Relaxed surfaces of LuFe10Si2 (C2/m)

Miller indices refer to the conventional cell with roughly a = 9.6 Å, b = 8.3 Å, c = 4.7 Å, beta = 119.5°. A slab's termination, or an adsorbate's site, needn't be the most stable one. Unless it was free, the lattice is the bulk crystal's, which may come from another functional.

A (110) slab (20 Fe, 2 Lu and 4 Si atoms, net moment 50.7 μB), relaxed in r2SCAN with the first 11 atoms held:
26
Lattice="4.7563 0 0 -2.3862 5.8904 0 0 0 25.746" pbc="T T F"
Fe -0.008 1.325 10.924
Fe 2.365 4.628 10.961
Lu 2.37 0.016 12.236
Si 1.177 2.961 12.236
Fe 3.555 2.961 12.236
Fe -0.011 1.295 13.51
Fe 2.362 4.598 13.548
Fe 2.365 2.136 14.349
Fe -0.016 3.792 14.356
Si 1.177 0.024 15.181
Fe 3.555 0.024 15.181
Fe 2.301 1.516 7.689
Fe -0.061 4.387 7.694
Fe -0.054 2.069 8.47
Fe 2.327 3.837 8.479
Fe 1.18 0.011 9.237
Si 3.528 0.015 9.288
Fe 2.354 2.154 10.122
Fe -0.041 3.783 10.124
Fe 0.016 2.124 16.014
Fe 2.36 3.816 16.01
Fe 2.349 1.343 16.813
Fe -0.017 4.634 16.824
Lu 4.726 0.032 17.952
Si -1.199 2.982 18.103
Fe 1.172 3.007 18.08

A (11-1) slab (30 Fe, 3 Lu and 6 Si atoms, net moment 75.1 μB), relaxed in r2SCAN with the first 13 atoms held:
39
Lattice="6.3554 0 0 0.8748 6.2888 0 0 0 26.483" pbc="T T F"
Fe 1.553 1.372 11.749
Fe 5.619 4.909 12.091
Fe 3.952 1.068 12.669
Fe 5.943 2.429 12.669
Fe 1.58 3.79 12.669
Si 3.203 5.573 12.669
Fe 7.143 6.237 13.247
Fe 3.978 3.485 13.588
Lu 1.873 1.657 14.733
Si 5.05 1.657 14.733
Fe 6.262 3.913 14.733
Fe 2.31 4.801 14.733
Fe 4.714 5.689 14.734
Fe 3.554 3.133 7.729
Fe 0.034 0.055 8.175
Fe 5.839 2.526 8.527
Fe 3.322 5.459 8.476
Si 4.095 0.94 8.551
Fe 1.497 3.96 8.565
Fe 1.696 1.483 9.217
Fe 5.656 4.944 9.31
Fe 3.234 0.046 10.599
Fe 5.621 0.956 10.599
Si 0.466 3.232 10.599
Lu 3.682 3.232 10.609
Fe 1.689 5.457 10.6
Fe 6.965 6.096 15.859
Fe 3.858 3.387 16.184
Fe 4.14 0.867 16.773
Fe 6.221 2.176 16.85
Si 1.398 4.033 16.776
Fe 2.96 5.913 16.79
Fe 5.355 4.695 17.439
Fe 2.264 2.022 17.785
Fe 3.05 4.25 18.621
Fe 4.492 2.338 18.703
Lu 0.057 0.084 18.803
Si 3.302 0.111 18.915
Fe 0.511 3.315 18.897

A (22-1) slab (40 Fe, 4 Lu and 8 Si atoms, net moment 100.4 μB), relaxed in r2SCAN with the first 21 atoms held:
52
Lattice="6.3554 0 0 2.6606 8.8545 0 0 0 26.7503" pbc="T T F"
Fe 2.841 3.566 11.382
Fe 1.96 0.818 11.612
Fe 6.937 8.413 11.602
Fe 2.98 7.715 12.274
Si 5.9 1.136 12.433
Si 4.052 5.563 12.433
Lu 7.23 5.563 12.433
Fe 5.125 3.411 12.593
Fe 3.484 1.454 13.254
Fe 1.168 2.713 13.265
Fe 5.264 7.56 13.485
Fe 3.16 3.917 13.9
Fe 7.668 8.345 13.9
Fe 1.055 0.275 14.314
Fe 5.151 5.122 14.534
Fe 2.835 6.381 14.545
Fe 7.55 4.424 15.206
Si 2.267 2.272 15.366
Lu 5.444 2.272 15.366
Si 6.775 6.699 15.366
Fe 3.339 0.12 15.526
Fe 5.921 5.075 7.855
Fe 4.064 1.763 8.015
Fe 2.29 6.051 7.981
Fe 4.573 6.764 8.609
Fe 3.695 4.104 8.705
Fe 5.992 2.852 8.762
Fe 2.116 2.156 9.33
Si 3.15 0.01 9.453
Lu 6.353 0.045 9.497
Si 7.678 4.426 9.532
Fe 6.882 6.689 9.559
Fe 2.882 6.067 10.338
Fe 5.241 4.72 10.375
Fe 4.372 1.972 10.541
Fe 6.801 2.771 10.973
Fe 4.957 7.214 10.986
Fe 4.372 7.017 16.185
Fe 8.4 8.266 16.223
Fe 3.494 4.268 16.374
Fe 5.872 5.062 16.843
Fe 1.399 0.622 16.878
Fe 1.949 5.831 17.302
Fe 3.41 1.841 17.449
Fe 1.072 3.104 17.381
Fe 5.699 1.042 18.045
Lu 6.233 7.81 18.203
Si 5.067 3.325 18.277
Si 3.138 7.745 18.314
Fe 4.199 5.632 18.464
Fe 2.698 3.75 18.85
Fe 6.75 4.909 18.998

A (001) slab (30 Fe, 3 Lu and 6 Si atoms, net moment 75.8 μB), relaxed in r2SCAN with the first 13 atoms held:
39
Lattice="6.3554 0 0 -0.911 6.2898 0 0 0 26.4546" pbc="T T F"
Si 1.392 1.546 11.748
Lu 4.57 1.546 11.748
Fe 0.174 3.81 11.748
Si 4.114 4.691 11.748
Fe 1.698 5.571 11.748
Fe 2.491 3.345 12.919
Fe -0.731 6.134 13.23
Fe 2.464 0.918 13.813
Fe 0.499 2.319 13.813
Fe 4.889 3.72 13.813
Fe 3.221 5.464 13.813
Fe 0.817 4.794 14.395
Fe 4.863 1.292 14.706
Si 3.105 0.013 7.556
Si 5.876 3.215 7.556
Lu -0.871 6.255 7.712
Fe 1.837 2.324 7.797
Fe 3.408 4.138 7.797
Fe 4.165 1.896 8.638
Fe 1.064 4.581 9.029
Fe 2.276 0.772 9.689
Fe 0.217 2.094 9.673
Fe 5.007 3.927 9.689
Fe 3.403 5.774 9.673
Fe 2.563 3.283 10.282
Fe -0.566 5.991 10.625
Fe 0.835 0.83 15.873
Si -0.384 3.111 15.884
Lu 2.771 3.102 15.875
Fe 4.742 5.344 15.873
Si 2.311 6.224 15.884
Fe 0.751 4.851 17.14
Fe 4.795 1.351 17.253
Fe 0.651 2.391 17.938
Fe 3.172 5.303 17.938
Fe 2.402 0.823 17.956
Fe 4.974 3.795 17.956
Fe -0.842 6.23 18.367
Fe 2.845 3.038 18.77

A (20-1) slab (30 Fe, 3 Lu and 6 Si atoms, net moment 74.5 μB), relaxed in r2SCAN with the first 13 atoms held:
39
Lattice="6.3493 0 0 -0.8998 6.2852 0 0 0 26.473" pbc="T T F"
Fe 2.948 2.949 11.755
Fe 6.16 0.164 12.066
Si 2.213 0.834 12.65
Fe 0.549 2.576 12.65
Si 4.938 3.976 12.65
Fe 2.977 5.376 12.65
Fe 4.615 1.503 13.235
Fe 0.579 5.003 13.545
Fe 3.101 0.064 14.718
Fe 0.689 0.944 14.718
Lu 2.651 3.207 14.718
Fe 5.826 3.207 14.718
Fe 4.613 5.47 14.718
Fe 0.946 4.685 7.775
Fe 4.465 1.633 8.28
Fe 2.12 0.737 8.47
Si 0.43 2.473 8.509
Fe 5.02 4.082 8.47
Si 3.063 5.51 8.509
Fe 6.154 0.17 9.242
Fe 2.807 3.071 9.199
Fe 3.741 0.709 10.601
Fe 1.308 1.59 10.566
Fe 5.278 2.481 10.601
Lu 0.845 4.772 10.58
Fe 4.061 4.765 10.566
Fe 4.771 1.368 15.86
Fe 0.656 4.936 16.159
Fe 2.401 1.132 16.794
Si 0.375 2.407 16.763
Fe 4.669 3.748 16.794
Si 3.12 5.573 16.763
Fe -0.867 6.257 17.437
Fe 2.228 3.573 17.769
Fe -0.068 3.985 18.606
Fe 1.496 5.788 18.606
Lu 4.431 1.664 18.782
Fe 1.185 1.675 18.932
Fe 3.959 4.874 18.932

A (010) slab (30 Fe, 3 Lu and 6 Si atoms, net moment 75.2 μB), relaxed in r2SCAN with the first 13 atoms held:
39
Lattice="4.7563 0 0 -0.0162 8.3418 0 0 0 26.5538" pbc="T T F"
Fe 2.375 1.178 11.779
Fe -0.005 2.366 11.779
Lu 2.37 4.171 11.779
Fe -0.011 5.976 11.779
Fe 2.365 7.164 11.779
Fe 0 0 12.944
Fe -0.008 4.171 13.632
Fe 1.185 2.085 13.859
Si 3.563 2.085 13.859
Si 1.177 6.256 13.859
Fe 3.555 6.256 13.859
Fe 2.378 0 14.086
Fe 2.37 4.171 14.774
Fe 2.344 1.944 7.566
Fe 2.396 6.397 7.566
Fe 4.725 2.985 7.731
Fe 0.015 5.357 7.731
Lu 0 0 7.779
Fe 2.37 4.171 8.605
Fe 2.378 0 9.418
Fe 1.185 2.08 9.681
Si 3.546 2.089 9.731
Si 1.194 6.253 9.731
Fe 3.555 6.262 9.681
Fe -0.008 4.171 9.931
Fe 0 0 10.622
Lu 0 0 15.884
Fe 2.371 1.889 15.937
Fe -0.006 2.993 15.933
Fe -0.01 5.348 15.933
Fe 2.369 6.452 15.937
Fe 2.37 4.171 17.219
Fe 2.378 0 17.591
Fe 1.168 2.069 18.005
Si 3.56 2.064 18.029
Si 1.18 6.278 18.029
Fe 3.572 6.272 18.005
Fe -0.008 4.171 18.192
Fe 0 0 18.716

A (100) slab (30 Fe, 3 Lu and 6 Si atoms, net moment 75 μB), relaxed in r2SCAN with the first 13 atoms held:
39
Lattice="4.7563 0 0 0 8.3188 0 0 0 26.575" pbc="T T F"
Fe 2.37 1.164 11.791
Fe 4.748 2.306 11.791
Lu 2.37 4.159 11.791
Fe 4.748 6.012 11.791
Fe 2.37 7.154 11.791
Fe 4.745 0 12.969
Fe 4.745 4.159 13.596
Si 1.177 2.08 13.876
Fe 3.555 2.08 13.876
Si 1.177 6.239 13.876
Fe 3.555 6.239 13.876
Fe 2.365 0 14.156
Fe 2.365 4.159 14.784
Fe 2.357 1.944 7.568
Fe 2.357 6.375 7.568
Fe 4.754 2.972 7.739
Fe 4.754 5.347 7.739
Lu 4.745 0 7.771
Fe 2.347 4.159 8.622
Fe 2.375 0 9.39
Fe 1.186 2.069 9.691
Si 3.544 2.083 9.735
Si 3.544 6.236 9.735
Fe 1.186 6.25 9.691
Fe 4.735 4.159 9.954
Fe 4.726 0 10.619
Lu 4.749 0 15.911
Fe 4.744 2.99 15.948
Fe 4.744 5.329 15.948
Fe 2.358 1.905 15.967
Fe 2.358 6.414 15.967
Fe 2.341 4.159 17.234
Fe 2.385 0 17.586
Fe 1.183 2.035 18.077
Si 3.578 2.067 18.057
Fe 1.183 6.284 18.077
Si 3.578 6.251 18.057
Fe 4.725 4.159 18.17
Fe 4.723 0 18.765

A (13-1) slab (50 Fe, 5 Lu and 10 Si atoms, net moment 126.1 μB), relaxed in r2SCAN with the first 24 atoms held:
65
Lattice="8.3418 0 0 4.1848 8.2583 0 0 0 26.423" pbc="T T F"
Fe 1.819 1.973 11.616
Fe 6.55 1.974 11.616
Fe 6.277 6.103 11.616
Si 10.448 6.103 11.616
Fe 8.365 7.016 12.411
Fe 4.185 1.387 12.622
Fe 3.012 4.027 12.814
Fe 5.367 4.029 12.814
Lu 8.36 4.028 12.814
Si 6.282 8.157 12.814
Fe 10.453 8.157 12.814
Fe 4.194 6.669 13.006
Fe 8.356 1.04 13.217
Fe 2.102 1.953 14.012
Si 6.273 1.953 14.012
Fe 6.56 6.083 14.012
Fe 10.17 6.082 14.012
Fe 4.189 2.866 14.807
Fe 4.194 5.496 15.018
Si 2.106 4.008 15.21
Fe 6.277 4.008 15.21
Fe 5.376 8.138 15.21
Lu 8.37 8.137 15.21
Fe 11.363 8.136 15.209
Fe 4.178 6.961 7.833
Fe 8.344 1.502 7.945
Fe 6.266 8.172 7.922
Si 10.521 8.22 8.068
Lu 4.229 4.003 8.188
Fe 9.55 4.135 8.174
Fe 7.226 4.222 8.171
Fe 8.457 6.784 8.21
Fe 4.223 0.996 8.509
Fe 6.28 2.074 9.1
Si 2.127 1.986 9.17
Fe 10.656 6.121 9.165
Fe 6.057 6.161 9.173
Fe 8.355 2.903 10.011
Fe 8.34 5.592 10.234
Fe 2.111 4.04 10.441
Lu 4.198 8.172 10.444
Fe 7.177 8.182 10.418
Fe 9.563 8.215 10.449
Si 6.257 4.047 10.46
Fe 4.192 2.559 10.603
Fe 4.183 5.235 10.779
Fe 8.373 2.491 15.45
Fe 8.364 5.158 15.589
Fe 2.4 1.902 16.377
Fe 6.01 1.929 16.447
Si 6.261 6.117 16.375
Fe 10.459 6.06 16.421
Fe 4.193 6.979 17.317
Fe 8.388 1.315 17.536
Fe 9.515 3.936 17.534
Lu 4.194 4.02 17.54
Fe 7.163 4.07 17.501
Si 10.409 8.11 17.649
Fe 6.321 8.14 17.67
Fe 8.351 6.495 17.763
Fe 4.193 1.052 18.017
Si 2.118 2.094 18.708
Fe 6.336 2.142 18.725
Fe 10.545 5.885 18.731
Fe 6.111 5.994 18.771

A (111) slab (40 Fe, 4 Lu and 8 Si atoms, net moment 100.9 μB), relaxed in r2SCAN with the first 21 atoms held:
52
Lattice="6.3554 0 0 2.6969 8.8566 0 0 0 26.7393" pbc="T T F"
Fe 7.967 8.587 11.373
Fe 6.175 2.477 11.601
Fe 3.891 3.698 11.615
Fe 1.493 4.446 12.231
Fe 2.223 2.156 12.428
Lu 3.572 6.584 12.428
Si 6.749 6.584 12.428
Fe 5.651 8.722 12.625
Fe 0.555 0.613 13.241
Fe 4.627 1.834 13.256
Fe 5.532 4.58 13.484
Si 3.116 3.802 13.894
Fe 7.642 8.23 13.894
Fe 7.056 3.023 14.304
Fe 7.961 5.769 14.533
Fe 5.677 6.99 14.547
Fe 3.279 7.738 15.163
Lu 2.661 1.019 15.36
Si 5.838 1.019 15.36
Fe 4.009 5.448 15.36
Fe 4.74 3.157 15.557
Fe 4.629 7.029 7.804
Fe 4.179 1.529 7.993
Si 2.205 6.061 8.023
Fe 6.253 5.474 8.581
Fe 7.113 8.02 8.61
Fe 2.212 0.404 8.751
Fe 6.06 1.147 9.328
Si 5.034 3.279 9.439
Lu 1.814 3.265 9.525
Fe 3.127 7.736 9.5
Fe 3.936 5.426 9.579
Fe 7.889 6.132 10.351
Fe 5.576 7.419 10.35
Fe 3.739 1.308 10.53
Si 1.315 0.507 10.98
Fe 5.857 4.934 10.977
Fe 2.339 3.92 16.196
Fe 6.415 5.138 16.184
Fe 7.319 7.861 16.387
Si 4.916 7.092 16.801
Fe 6.717 2.656 16.872
Fe 2.524 6.317 17.286
Fe 0.638 0.144 17.395
Fe 4.696 1.403 17.461
Fe 2.404 2.256 18.063
Lu 4.545 4.362 18.187
Si 7.611 4.418 18.304
Fe 5.715 8.784 18.252
Fe 6.564 6.519 18.451
Fe 8.051 8.371 18.958
Fe 4.092 7.242 19.083

A (40-1) slab (50 Fe, 5 Lu and 10 Si atoms, net moment 124.8 μB), relaxed in r2SCAN with the first 24 atoms held:
65
Lattice="8.3188 0 0 -4.1594 8.2572 0 0 0 26.4098" pbc="T T F"
Fe 2.306 2.1 11.582
Fe 6.012 2.1 11.582
Fe -2.08 6.228 11.582
Fe 2.08 6.228 11.582
Fe 0 5.343 12.425
Fe 0 2.692 12.6
Fe 1.164 0.047 12.784
Lu 4.159 0.047 12.784
Fe 7.154 0.047 12.784
Si -2.08 4.176 12.784
Si 2.08 4.176 12.784
Fe 4.159 5.66 12.967
Fe 4.159 3.009 13.142
Fe 2.08 2.124 13.985
Fe 6.239 2.124 13.985
Fe -1.853 6.252 13.985
Fe 1.853 6.252 13.985
Fe 0 1.238 14.828
Fe 4.159 6.844 15.003
Si 2.08 0.071 15.186
Si 6.239 0.071 15.186
Lu 0 4.2 15.186
Fe 2.995 4.2 15.186
Fe 5.324 4.2 15.186
Fe 4.159 2.479 7.907
Fe 4.159 5.387 7.887
Si 2.127 4.143 8.049
Si 6.191 4.143 8.049
Lu 0 0.095 8.113
Fe -1.163 8.216 8.134
Fe 1.163 8.216 8.134
Fe 0 5.559 8.195
Fe 0 3.06 8.401
Fe 2.066 2.044 9.096
Fe 6.253 2.044 9.096
Fe -2.263 6.23 9.145
Fe 2.263 6.23 9.145
Fe 4.159 1.181 10.046
Fe 0 6.757 10.226
Si 2.048 0.037 10.424
Si 6.271 0.037 10.424
Fe -1.168 4.129 10.411
Fe 1.168 4.129 10.411
Lu 4.159 4.152 10.394
Fe 0 1.517 10.554
Fe 4.159 7.052 10.661
Fe 4.159 1.56 15.39
Fe 0 7.169 15.503
Fe 1.878 2.151 16.401
Fe 6.441 2.151 16.401
Fe -2.094 6.252 16.393
Fe 2.094 6.252 16.393
Fe 4.159 5.344 17.342
Lu 0 0.048 17.508
Fe 2.984 0.094 17.494
Fe 5.335 0.094 17.494
Fe 4.159 2.742 17.507
Si -2.029 4.211 17.661
Si 2.029 4.211 17.661
Fe 0 2.922 17.808
Fe 0 5.864 17.766
Fe -2.231 6.453 18.717
Fe 2.231 6.453 18.717
Fe 2.084 1.975 18.753
Fe 6.235 1.975 18.753

A (31-1) slab (40 Fe, 4 Lu and 8 Si atoms, net moment 99.7 μB), relaxed in r2SCAN with the first 21 atoms held:
52
Lattice="6.3493 0 0 -2.6752 8.8501 0 0 0 26.7597" pbc="T T F"
Fe 5.263 0.263 11.379
Fe 1.202 5.148 11.622
Fe 3.485 6.37 11.607
Fe -1.197 4.4 12.239
Lu 0.876 2.264 12.436
Fe 4.05 2.264 12.436
Si -0.462 6.689 12.436
Fe 2.948 0.127 12.634
Fe 1.94 7.008 13.266
Fe -2.126 8.229 13.251
Fe 2.838 4.264 13.494
Si 4.938 0.617 13.905
Fe 0.426 5.042 13.905
Fe 4.363 5.82 14.316
Fe 5.261 3.077 14.543
Fe 2.977 1.855 14.559
Fe 0.579 1.107 15.176
Si 1.313 3.396 15.373
Lu -0.024 7.821 15.373
Fe 3.151 7.821 15.373
Fe 2.048 5.684 15.57
Fe 2.11 1.836 7.832
Fe -0.446 2.819 8.007
Si 1.345 7.296 8.153
Fe 4.4 0.835 8.645
Fe 3.566 3.421 8.648
Fe -0.534 8.488 8.733
Fe 3.343 7.733 9.309
Fe 2.321 5.561 9.398
Si 0.418 1.133 9.543
Lu -0.898 5.611 9.465
Fe 1.206 3.408 9.678
Fe 5.17 2.725 10.338
Fe 2.878 1.434 10.396
Fe 1.079 7.517 10.621
Si 3.159 3.944 10.998
Fe -1.347 8.325 10.964
Fe 3.719 3.726 16.224
Fe -0.367 4.91 16.184
Fe 4.603 0.977 16.395
Fe 2.199 1.74 16.832
Si 4.064 6.179 16.891
Fe -0.2 2.561 17.302
Fe -2.007 8.676 17.406
Fe 2.096 7.431 17.507
Fe -0.132 6.575 17.892
Lu 1.845 4.492 18.237
Si 3.037 0.008 18.286
Fe 3.807 2.341 18.431
Fe -1.322 4.415 18.366
Fe 5.408 0.576 18.888
Fe 1.371 1.63 19.03

A (131) slab (50 Fe, 5 Lu and 10 Si atoms, net moment 126.5 μB), relaxed in r2SCAN with the first 23 atoms held:
65
Lattice="6.3493 0 0 1.9229 12.5174 0 0 0 25.1698" pbc="T T F"
Fe 1.065 0.86 10.868
Fe 4.124 3.475 11.321
Si 5.086 9.734 11.321
Fe 7.183 6.09 11.773
Fe 3.348 1.296 12.009
Fe 1.712 3.358 12.192
Fe 7.075 8.71 12.219
Si 3.236 5.422 12.359
Fe 4.198 11.68 12.359
Lu 7.372 11.68 12.359
Fe 5.747 2.133 12.498
Fe 4.761 7.485 12.525
Fe 3.125 9.547 12.708
Fe 5.639 4.753 12.945
Si 1.387 1.11 13.397
Fe 2.349 7.368 13.397
Fe 5.408 9.983 13.849
Fe 1.573 5.189 14.086
Fe 3.377 0.086 14.296
Fe 6.286 7.251 14.269
Fe 0.5 3.056 14.435
Lu 3.674 3.056 14.435
Si 1.461 9.315 14.435
Fe 6.434 10.851 7.735
Fe 4.153 0.845 8.098
Fe 2.696 6.041 8.128
Fe 7.044 8.296 8.144
Fe 1.535 3.821 8.221
Si 2.429 10.012 8.218
Lu 4.642 3.893 8.3
Fe 4.9 7.019 8.317
Fe 3.811 12.138 8.328
Fe 0.392 1.723 8.57
Fe 4.759 9.592 8.834
Si 6.889 5.87 9.187
Fe 7.854 12.092 9.232
Fe 2.65 2.169 9.637
Fe 7.054 9.926 9.973
Fe 5.356 12.011 10.099
Fe 2.475 4.796 10.151
Si 5.027 1.52 10.285
Lu 2.81 7.808 10.334
Fe 5.959 7.792 10.285
Fe 6.54 3.574 10.39
Fe 3.074 10.74 10.454
Fe 4.89 5.663 10.58
Fe 3.983 6.049 14.6
Fe 3.029 11.359 14.6
Fe 5.752 0.903 14.739
Fe 3.861 8.637 14.981
Si 5.94 4.991 15.493
Fe 6.888 11.253 15.48
Fe 1.727 1.29 15.895
Fe 6.145 9.087 16.182
Fe 1.573 3.958 16.393
Fe 4.554 11.155 16.406
Si 4.1 0.722 16.513
Lu 1.927 7.021 16.466
Fe 5.065 6.978 16.549
Fe 5.794 2.552 16.626
Fe 2.261 10 16.598
Fe 3.82 4.729 16.652
Fe 2.023 12.474 16.981
Si 4.132 8.948 17.435
Fe 3.058 2.57 17.502

A (221) slab (50 Fe, 5 Lu and 10 Si atoms, net moment 127.3 μB), relaxed in r2SCAN with the first 23 atoms held:
65
Lattice="6.3554 0 0 -1.8727 12.4973 0 0 0 25.1715" pbc="T T F"
Fe 5.27 0.866 10.861
Fe 2.223 3.471 11.318
Fe 1.287 9.72 11.318
Fe -0.824 6.076 11.776
Fe 2.954 1.291 12.047
Fe 4.627 3.353 12.198
Fe -0.678 8.668 12.244
Si 3.116 5.415 12.357
Lu -0.998 11.664 12.357
Si 2.18 11.664 12.357
Fe 0.555 2.162 12.47
Fe 1.605 7.477 12.516
Fe 3.279 9.54 12.667
Fe 0.7 4.754 12.939
Fe 4.945 1.11 13.396
Fe 4.009 7.359 13.396
Fe 0.962 9.964 13.853
Fe 4.74 5.178 14.125
Fe 2.98 0.059 14.322
Fe 0.057 7.241 14.276
Lu 2.661 3.054 14.435
Si 5.838 3.054 14.435
Si 4.902 9.303 14.435
Fe -0.003 10.838 7.755
Fe 3.798 5.979 8.042
Fe 2.216 0.825 8.113
Fe -0.625 8.242 8.117
Si 4.929 3.818 8.201
Si 3.98 9.956 8.217
Lu 1.704 3.865 8.316
Fe 1.505 7.023 8.272
Fe 2.58 12.03 8.315
Fe 5.949 1.707 8.486
Fe 1.615 9.538 8.859
Fe -0.509 5.878 9.172
Fe -1.461 12.075 9.213
Fe 3.723 2.17 9.668
Fe -0.693 9.887 9.983
Fe 1 11.98 10.107
Fe 3.906 4.765 10.165
Si 1.299 1.524 10.27
Si 0.42 7.76 10.321
Lu 3.585 7.775 10.321
Fe -0.187 3.571 10.416
Fe 3.284 10.758 10.42
Fe 1.528 5.656 10.505
Fe 2.328 6.045 14.548
Fe 3.371 11.363 14.589
Fe 0.583 0.938 14.728
Fe 2.516 8.66 15.03
Fe 0.393 4.957 15.534
Fe -0.554 11.248 15.492
Fe 4.599 1.32 15.904
Fe 0.199 9.086 16.159
Fe 4.725 3.888 16.407
Lu 4.487 7.005 16.43
Fe 1.817 11.174 16.405
Si 2.213 0.721 16.509
Si 1.253 6.99 16.5
Fe 4.043 9.962 16.586
Fe 0.578 2.62 16.651
Fe 2.461 4.832 16.735
Fe 4.304 12.434 16.981
Fe 3.068 2.659 17.482
Fe 2.074 8.985 17.552

A (021) slab (40 Fe, 4 Lu and 8 Si atoms, net moment 100.4 μB), relaxed in r2SCAN with the first 21 atoms held:
52
Lattice="6.3493 0 0 -2.651 8.8704 0 0 0 26.7393" pbc="T T F"
Fe -1.586 8.597 11.376
Fe 0.187 2.481 11.608
Fe 2.502 3.743 11.598
Fe 4.9 4.443 12.269
Fe 4.124 2.163 12.428
Fe -0.376 6.598 12.428
Lu 2.799 6.598 12.428
Fe 0.697 8.754 12.588
Fe 1.712 1.845 13.249
Fe 5.747 0.583 13.259
Fe 0.834 4.6 13.48
Si 3.236 3.813 13.893
Si -1.264 8.248 13.893
Fe -0.711 3.026 14.307
Fe -1.589 5.78 14.538
Fe 0.726 7.042 14.528
Fe 3.125 7.742 15.199
Fe 0.5 1.027 15.358
Lu 3.674 1.027 15.358
Fe 2.349 5.462 15.358
Fe 1.573 3.183 15.518
Fe 1.816 6.998 7.806
Si 2.313 1.573 8.135
Si 4.165 6.077 8.065
Fe 0.092 5.542 8.63
Fe 4.195 0.379 8.715
Fe -0.731 8.063 8.656
Fe 0.303 1.151 9.313
Fe 1.323 3.324 9.358
Lu 4.549 3.27 9.469
Fe 3.274 7.753 9.538
Fe 2.407 5.483 9.628
Fe -1.548 6.082 10.402
Fe 0.785 7.435 10.363
Fe 2.577 1.349 10.594
Si 5 0.532 10.963
Si 0.509 4.912 10.981
Fe 3.951 3.857 16.248
Fe -0.071 5.151 16.202
Fe -0.945 7.904 16.381
Si -0.388 2.689 16.846
Si 1.469 7.129 16.788
Fe 3.822 6.333 17.302
Fe 5.691 0.177 17.412
Fe 1.62 1.429 17.475
Fe 4.009 2.161 18.122
Lu 1.83 4.38 18.196
Fe 4.989 4.475 18.296
Fe 0.612 8.786 18.254
Fe -0.162 6.523 18.381
Fe -1.713 8.27 18.96
Fe 2.265 7.238 19.064
